Relaxed structures from a DFT study of these cases:
- H2 adsorbed on amorphous Al2O3 with 7.2 OH per nm², carrying the product of O-H* + Ru(tmm)(CO)3 → O-Ru(CO)3(tmm·H)*
- the reaction Ru(CO)3(tmm·H)* + H2 → RuH(CO)3* + tmm·H2 on amorphous Al2O3 with 7.2 OH per nm², carrying the product of O-H* + Ru(tmm)(CO)3 → O-Ru(CO)3(tmm·H)*
- the reaction Ru(CO)3(tmm·H)* + H2 → Ru(CO)2(tmm·H)(H2)* + CO on amorphous Al2O3 with 7.2 OH per nm², carrying the product of O-H* + Ru(tmm)(CO)3 → O-Ru(CO)3(tmm·H)*

They can include metastable forms and reference structures, such as a clean host or a free molecule. Learned potentials proposed many of the starting structures, and made any amorphous part.

A slab (Al36C7H20O64Ru), relaxed in r2SCAN+rVV10 with the first 52 atoms held:
128
Lattice="10.3634 0 0 -0.0736 10.699 0 0 0 30" pbc="T T F"
H 0.559 4.656 6
H 9.607 0.713 6.198
H 5.632 10.403 6.731
O 0.467 5.129 6.828
O 9.748 10.666 6.761
H 9.216 6.821 7.071
O 5.081 10.394 7.52
H 5.85 3.325 7.611
H 1.074 0.032 7.696
O 8.667 6.339 7.703
O 9.895 2.857 7.856
O 7.309 9.059 7.923
O 7.394 1.112 8.008
O 5.21 2.731 8.013
O 2.407 3.369 8.13
Al 9.449 4.684 8.081
Al 1.776 5.05 8.104
O 2.843 6.349 8.106
Al 8.641 10.293 8.097
O 1.708 0.529 8.281
Al 1.059 2.227 8.485
Al 5.694 1.061 8.626
O 7.882 4.029 8.639
O 9.609 8.793 8.656
Al 8.473 2.212 8.85
Al 5.698 9.097 8.78
Al 8.071 7.672 8.858
O 3.776 9.044 9.201
Al 3.864 3.176 9.336
O 0.419 4.942 9.326
O 9.387 0.712 9.424
Al 3.141 7.388 9.432
O 4.031 1.361 9.509
O 6.329 7.542 9.528
Al 2.936 10.63 9.5
O 5.972 10.427 9.972
Al 6.879 4.149 10.114
O 0.801 2.328 10.245
O 5.134 4.168 10.174
Al 10.305 8.272 10.16
O 1.593 7.613 10.329
O 9.011 7.104 10.36
O 7.605 2.534 10.503
O 2.728 4.054 10.619
Al 0.226 0.58 10.739
O 4.096 6.629 10.674
Al 0.954 4.024 10.782
O 1.936 10.629 10.955
O 7.274 5.504 11.122
Al 5.875 6.843 11.183
O 9.971 9.604 11.252
Al 4.009 4.947 11.604
Al 8.889 5.942 11.702
Al 5.956 10.141 11.666
O 10.074 4.568 11.982
Al 8.07 1.774 12.058
Al 1.942 7.257 12.069
O 9.822 1.381 12.214
O 6.327 8.405 12.179
O 7.286 0.293 12.441
O 4.457 10.589 12.534
O 2.447 5.643 12.561
O 5.229 5.936 12.613
O 0.224 7.449 12.684
O 4.477 3.546 12.786
Al 2.576 10.365 12.755
Al 10.021 9.157 12.882
O 2.726 8.498 13.007
O 7.548 2.996 13.195
O 2.267 1.431 13.311
O 8.624 5.951 13.516
O 0.832 10.203 13.588
Al 0.41 1.223 13.721
Al 3.442 2.584 13.839
Al 5.961 3.281 13.786
Al 9.739 4.427 13.839
Al 7.008 8.538 13.83
O 8.769 8.671 14.004
Al 4.994 0.111 14.262
Al 2.273 5.363 14.297
Al 5.118 6.128 14.305
O 0.297 2.94 14.388
Al 9.953 7.102 14.501
O 4.99 1.872 14.558
O 0.573 5.594 14.597
H 1.243 3.26 14.721
O 2.61 3.758 14.816
O 6.468 7.151 14.778
O 6.44 9.991 14.756
O 6.031 4.698 14.911
O 3.481 6.576 14.866
Al 2.845 8.366 14.894
O 3.491 10.016 14.855
O 9.403 0.918 14.951
Al 7.625 5.641 15.055
H 0.689 9.088 15.243
O 8.651 4.169 15.308
O 0.974 8.159 15.255
Al 7.992 0.009 15.517
Al 9.095 2.524 15.82
O 8.813 6.764 15.951
O 7.472 1.621 16.206
H 6.588 1.973 16.328
H 8.501 7.612 16.326
O 2.155 1.276 16.376
O 3.258 8.285 16.736
O 8.261 9.51 16.74
C 2.511 0.357 16.943
H 5.849 8.116 17.019
H 3.145 7.387 17.058
O 9.939 2.481 17.325
H 8.827 9.759 17.473
H -0.017 3.287 17.638
H 5.75 10.435 17.58
H 5.165 6.871 18.103
C 5.688 7.827 18.054
Ru 2.925 9.704 18.25
H 6.675 7.692 18.51
C 1.176 8.98 18.504
C 5.142 10.24 18.455
O 0.131 8.572 18.718
C 5.002 8.893 18.847
H 5.189 0.336 19.19
C 2.692 0.271 19.582
C 4.065 8.539 19.844
H 3.876 7.484 20.008
O 2.5 1.041 20.406
H 3.931 9.162 20.72

A slab (Al36C6H22O63Ru), relaxed in r2SCAN+rVV10 with the first 52 atoms held:
128
Lattice="10.3634 0 0 -0.0736 10.699 0 0 0 30" pbc="T T F"
H 0.559 4.656 6
H 9.607 0.713 6.198
H 5.632 10.403 6.731
O 0.467 5.129 6.828
O 9.748 10.666 6.761
H 9.216 6.821 7.071
O 5.081 10.394 7.52
H 5.85 3.325 7.611
H 1.074 0.032 7.696
O 8.667 6.339 7.703
O 9.895 2.857 7.856
O 7.309 9.059 7.923
O 7.394 1.112 8.008
O 5.21 2.731 8.013
O 2.407 3.369 8.13
Al 9.449 4.684 8.081
Al 1.776 5.05 8.104
O 2.843 6.349 8.106
Al 8.641 10.293 8.097
O 1.708 0.529 8.281
Al 1.059 2.227 8.485
Al 5.694 1.061 8.626
O 7.882 4.029 8.639
O 9.609 8.793 8.656
Al 8.473 2.212 8.85
Al 5.698 9.097 8.78
Al 8.071 7.672 8.858
O 3.776 9.044 9.201
Al 3.864 3.176 9.336
O 0.419 4.942 9.326
O 9.387 0.712 9.424
Al 3.141 7.388 9.432
O 4.031 1.361 9.509
O 6.329 7.542 9.528
Al 2.936 10.63 9.5
O 5.972 10.427 9.972
Al 6.879 4.149 10.114
O 0.801 2.328 10.245
O 5.134 4.168 10.174
Al 10.305 8.272 10.16
O 1.593 7.613 10.329
O 9.011 7.104 10.36
O 7.605 2.534 10.503
O 2.728 4.054 10.619
Al 0.226 0.58 10.739
O 4.096 6.629 10.674
Al 0.954 4.024 10.782
O 1.936 10.629 10.955
O 7.274 5.504 11.122
Al 5.875 6.843 11.183
O 9.971 9.604 11.252
Al 4.009 4.947 11.604
Al 8.888 5.943 11.703
Al 5.957 10.141 11.665
O 10.075 4.569 11.984
Al 8.068 1.773 12.058
Al 1.939 7.257 12.068
O 9.822 1.383 12.211
O 6.327 8.404 12.181
O 7.29 0.289 12.444
O 4.46 10.593 12.529
O 2.444 5.642 12.56
O 5.231 5.935 12.612
O 0.22 7.453 12.686
O 4.471 3.548 12.789
Al 2.579 10.365 12.764
Al 10.013 9.16 12.882
O 2.726 8.496 13.002
O 7.543 2.994 13.193
O 2.262 1.433 13.311
O 8.625 5.953 13.517
O 0.827 10.203 13.592
Al 0.406 1.225 13.719
Al 3.439 2.583 13.843
Al 5.958 3.281 13.786
Al 9.742 4.429 13.841
Al 7.006 8.539 13.833
O 8.767 8.675 14.012
Al 4.991 0.113 14.259
Al 2.273 5.363 14.296
Al 5.12 6.126 14.304
O 0.297 2.941 14.396
Al 9.958 7.105 14.503
O 4.989 1.873 14.558
O 0.574 5.596 14.599
H 1.248 3.262 14.721
O 2.607 3.758 14.819
O 6.468 7.151 14.783
O 3.476 10.026 14.83
O 6.435 9.99 14.763
O 9.389 0.924 14.935
O 6.032 4.698 14.911
O 3.484 6.572 14.862
Al 2.849 8.367 14.887
Al 7.626 5.641 15.055
H 0.706 9.101 15.185
O 8.65 4.169 15.304
O 0.978 8.167 15.251
Al 7.99 0.011 15.516
Al 9.091 2.525 15.819
O 8.816 6.764 15.953
O 7.472 1.621 16.218
H 6.589 1.977 16.329
H 8.507 7.609 16.332
O 2.188 1.297 16.43
O 3.283 8.29 16.713
O 8.294 9.54 16.763
C 2.485 0.35 16.988
H 3.252 7.382 17.025
H 5.818 8.176 17.064
O 9.914 2.466 17.335
H 8.813 9.875 17.496
H 0.152 3.174 17.561
H 5.576 10.486 17.612
H 1.201 9.143 17.94
C 5.678 7.881 18.101
H 5.219 6.893 18.155
Ru 2.883 9.667 18.24
C 4.986 10.271 18.497
H 6.674 7.812 18.551
H 1.453 8.667 18.591
C 4.928 8.903 18.893
H 5.062 0.357 19.244
C 2.515 0.143 19.596
C 4.019 8.506 19.883
H 3.869 7.445 20.043
O 2.246 0.863 20.447
H 3.813 9.135 20.74

A slab (Al36C6H22O63Ru), relaxed in r2SCAN+rVV10 with the first 52 atoms held:
128
Lattice="10.3634 0 0 -0.0736 10.699 0 0 0 30" pbc="T T F"
H 0.559 4.656 6
H 9.607 0.713 6.198
H 5.632 10.403 6.731
O 0.467 5.129 6.828
O 9.748 10.666 6.761
H 9.216 6.821 7.071
O 5.081 10.394 7.52
H 5.85 3.325 7.611
H 1.074 0.032 7.696
O 8.667 6.339 7.703
O 9.895 2.857 7.856
O 7.309 9.059 7.923
O 7.394 1.112 8.008
O 5.21 2.731 8.013
O 2.407 3.369 8.13
Al 9.449 4.684 8.081
Al 1.776 5.05 8.104
O 2.843 6.349 8.106
Al 8.641 10.293 8.097
O 1.708 0.529 8.281
Al 1.059 2.227 8.485
Al 5.694 1.061 8.626
O 7.882 4.029 8.639
O 9.609 8.793 8.656
Al 8.473 2.212 8.85
Al 5.698 9.097 8.78
Al 8.071 7.672 8.858
O 3.776 9.044 9.201
Al 3.864 3.176 9.336
O 0.419 4.942 9.326
O 9.387 0.712 9.424
Al 3.141 7.388 9.432
O 4.031 1.361 9.509
O 6.329 7.542 9.528
Al 2.936 10.63 9.5
O 5.972 10.427 9.972
Al 6.879 4.149 10.114
O 0.801 2.328 10.245
O 5.134 4.168 10.174
Al 10.305 8.272 10.16
O 1.593 7.613 10.329
O 9.011 7.104 10.36
O 7.605 2.534 10.503
O 2.728 4.054 10.619
Al 0.226 0.58 10.739
O 4.096 6.629 10.674
Al 0.954 4.024 10.782
O 1.936 10.629 10.955
O 7.274 5.504 11.122
Al 5.875 6.843 11.183
O 9.971 9.604 11.252
Al 4.009 4.947 11.604
Al 8.888 5.943 11.703
Al 5.958 10.141 11.665
O 10.075 4.569 11.984
Al 8.068 1.772 12.058
Al 1.938 7.257 12.068
O 9.822 1.383 12.212
O 6.327 8.404 12.181
O 7.29 0.288 12.443
O 4.46 10.593 12.529
O 2.444 5.642 12.56
O 5.231 5.936 12.612
O 0.219 7.453 12.685
O 4.472 3.548 12.789
Al 2.579 10.364 12.764
Al 10.011 9.16 12.882
O 2.725 8.495 13.002
O 7.542 2.993 13.193
O 2.261 1.433 13.309
O 8.625 5.954 13.517
O 0.825 10.202 13.594
Al 0.406 1.226 13.72
Al 3.438 2.583 13.84
Al 5.958 3.28 13.787
Al 9.743 4.43 13.841
Al 7.005 8.539 13.833
O 8.765 8.675 14.012
Al 4.991 0.113 14.258
Al 2.274 5.363 14.296
Al 5.121 6.126 14.304
O 0.297 2.942 14.396
Al 9.958 7.106 14.504
O 4.986 1.872 14.557
O 0.575 5.597 14.6
H 1.248 3.262 14.722
O 2.606 3.757 14.818
O 6.468 7.151 14.783
O 3.475 10.025 14.829
O 6.435 9.99 14.763
O 9.39 0.925 14.938
O 6.033 4.698 14.911
O 3.485 6.572 14.863
Al 2.849 8.365 14.887
Al 7.626 5.642 15.055
O 0.978 8.171 15.247
H 0.713 9.106 15.155
O 8.651 4.171 15.305
Al 7.988 0.012 15.516
Al 9.089 2.526 15.82
O 8.817 6.766 15.954
O 7.469 1.624 16.209
H 6.588 1.977 16.346
H 8.507 7.611 16.332
O 2.119 1.275 16.388
O 3.276 8.292 16.714
O 8.292 9.543 16.764
C 2.433 0.34 16.959
H 3.247 7.386 17.031
H 5.812 8.219 17.07
O 9.902 2.469 17.341
H 8.821 9.876 17.491
H 0.114 3.193 17.587
H 5.527 10.532 17.585
H 1.178 9.124 17.931
C 5.673 7.935 18.11
H 5.227 6.941 18.175
Ru 2.851 9.68 18.226
C 4.943 10.32 18.474
H 6.669 7.884 18.563
H 1.437 8.66 18.588
C 4.908 8.956 18.888
H 5.008 0.415 19.212
C 2.462 0.164 19.569
C 4.005 8.558 19.884
H 3.872 7.497 20.059
O 2.18 0.891 20.41
H 3.79 9.195 20.733
